Relaxed crystal structures

La2CoMnO6 (C2/m), relaxed in PBE:
{"group": "C2/m", "cell": {"a": 9.561, "b": 5.473, "c": 5.572, "beta": 125.61}, "sites": [["La", "4i", 0.2507, 0, 0.7574], ["Co", "2a", 0, 0, 0], ["Mn", "2d", 0, 0.5, 0.5], ["O", "4i", 0.2571, 0, 0.3316], ["O", "8j", 0.0405, 0.2552, 0.7821]]}

Fe4Co3O2 (I4/mmm), relaxed in PBE:
{"group": "I4/mmm", "cell": {"a": 2.901, "c": 23.072}, "sites": [["Co", "2a", 0, 0, 0], ["Fe", "4e", 0, 0, 0.4396], ["Co", "4e", 0, 0, 0.1193], ["Fe", "4e", 0, 0, 0.3106], ["O", "4e", 0, 0, 0.2068]]}

CoCr2O5 (C2/c), relaxed in PBE:
{"group": "C2/c", "cell": {"a": 9.73, "b": 4.887, "c": 6.954, "beta": 112.2}, "sites": [["Co", "4a", 0, 0, 0], ["Cr", "8f", 0.1275, 0.4921, 0.2191], ["O", "4e", 0, 0.8055, 0.25], ["O", "8f", 0.0827, 0.3388, 0.449], ["O", "8f", 0.3112, 0.3481, 0.8465]]}
